Relaxed crystal structures

Ru3Rh2 (P21/m), relaxed in r2SCAN:
{"group": "P2_1/m", "cell": {"a": 5.983, "b": 3.786, "c": 6.006, "beta": 90.12}, "sites": [["Ru", "2e", 0.0508, 0.25, 0.3449], ["Ru", "2e", 0.655, 0.25, 0.5526], ["Ru", "2e", 0.8543, 0.25, 0.9455], ["Rh", "2e", 0.2477, 0.25, 0.7465], ["Rh", "2e", 0.4491, 0.25, 0.1555]]}

RuRh8 (I4/mmm), relaxed in r2SCAN:
{"group": "I4/mmm", "cell": {"a": 8.059, "c": 3.794}, "sites": [["Ru", "2a", 0, 0, 0], ["Rh", "8h", 0.336, 0.336, 0], ["Rh", "8i", 0.3314, 0, 0]]}

Ru5Rh7 (Cmmm), relaxed in r2SCAN:
{"group": "Cmmm", "cell": {"a": 5.363, "b": 16.109, "c": 3.786}, "sites": [["Ru", "2a", 0, 0, 0], ["Ru", "4f", 0.25, 0.25, 0.5], ["Ru", "4i", 0, 0.1669, 0], ["Rh", "2b", 0.5, 0, 0], ["Rh", "4i", 0, 0.3298, 0], ["Rh", "8q", 0.2457, 0.0835, 0.5]]}

RuRh3 (Pm-3m), relaxed in r2SCAN:
{"group": "Pm-3m", "cell": {"a": 3.794}, "sites": [["Ru", "1a", 0, 0, 0], ["Rh", "3c", 0, 0.5, 0.5]]}

Ru5Rh (Cm), relaxed in r2SCAN:
{"group": "Cm", "cell": {"a": 9.743, "b": 2.703, "c": 6.34, "beta": 103.61}, "sites": [["Ru", "2a", 0, 0, 0], ["Ru", "2a", 0.0555, 0, 0.6158], ["Ru", "2a", 0.3323, 0, 0.6688], ["Ru", "2a", 0.6641, 0, 0.3356], ["Ru", "2a", 0.7201, 0, 0.9426], ["Rh", "2a", 0.3873, 0, 0.2787]]}

Ru5Rh3 (Pmm2), relaxed in r2SCAN:
{"group": "Pmm2", "cell": {"a": 2.705, "b": 4.276, "c": 9.386}, "sites": [["Ru", "1a", 0, 0, 0], ["Ru", "1a", 0, 0, 0.494], ["Ru", "1b", 0, 0.5, 0.1653], ["Ru", "1c", 0.5, 0, 0.2479], ["Ru", "1d", 0.5, 0.5, 0.4104], ["Rh", "1b", 0, 0.5, 0.6611], ["Rh", "1c", 0.5, 0, 0.7475], ["Rh", "1d", 0.5, 0.5, 0.9156]]}

RuRh (P-3m1), relaxed in r2SCAN:
{"group": "P-3m1", "cell": {"a": 2.706, "c": 8.592}, "sites": [["Ru", "2d", "1/3", "2/3", 0.1202], ["Rh", "2d", "1/3", "2/3", 0.6304]]}

Ru2Rh3 (C2/m), relaxed in r2SCAN:
{"group": "C2/m", "cell": {"a": 8.474, "b": 3.788, "c": 5.986, "beta": 134.83}, "sites": [["Ru", "4i", 0.1976, 0, 0.5939], ["Rh", "2a", 0, 0, 0], ["Rh", "4i", 0.4047, 0, 0.203]]}

RuRh4 (R-3m), relaxed in r2SCAN:
{"group": "R-3m", "cell": {"a": 2.682, "c": 32.932}, "sites": [["Ru", "3a", 0, 0, 0], ["Rh", "6c", 0, 0, 0.1999], ["Rh", "6c", 0, 0, 0.399]]}

Ru3Rh13 (Amm2), relaxed in r2SCAN:
{"group": "Amm2", "cell": {"a": 7.583, "b": 7.603, "c": 7.588}, "sites": [["Ru", "2a", 0, 0, 0], ["Ru", "4c", 0.2486, 0, 0.2442], ["Rh", "2a", 0, 0, 0.4933], ["Rh", "2b", 0.5, 0, 0.4949], ["Rh", "2b", 0.5, 0, 0.9984], ["Rh", "4c", 0.2488, 0, 0.7469], ["Rh", "4d", 0, 0.2481, 0.2463], ["Rh", "4e", 0.5, 0.2476, 0.246], ["Rh", "8f", 0.2489, 0.2492, 0.996]]}

RuRh5 (Cmmm), relaxed in r2SCAN:
{"group": "Cmmm", "cell": {"a": 3.793, "b": 11.396, "c": 3.797}, "sites": [["Ru", "2a", 0, 0, 0], ["Rh", "2c", 0.5, 0, 0.5], ["Rh", "4i", 0, 0.3371, 0], ["Rh", "4j", 0, 0.1661, 0.5]]}

Ru3Rh7 (C2/m), relaxed in r2SCAN:
{"group": "C2/m", "cell": {"a": 13.691, "b": 3.787, "c": 5.366, "beta": 101.09}, "sites": [["Ru", "2a", 0, 0, 0], ["Ru", "4i", 0.2041, 0, 0.5978], ["Rh", "2c", 0, 0, 0.5], ["Rh", "4i", 0.1999, 0, 0.1014], ["Rh", "4i", 0.3992, 0, 0.6999], ["Rh", "4i", 0.4019, 0, 0.201]]}

Ru5Rh (Cm), relaxed in PBEsol:
{"group": "Cm", "cell": {"a": 9.704, "b": 2.69, "c": 6.313, "beta": 103.67}, "sites": [["Ru", "2a", 0, 0, 0], ["Ru", "2a", 0.0555, 0, 0.6154], ["Ru", "2a", 0.3322, 0, 0.6687], ["Ru", "2a", 0.6643, 0, 0.3355], ["Ru", "2a", 0.7202, 0, 0.9429], ["Rh", "2a", 0.3874, 0, 0.2787]]}
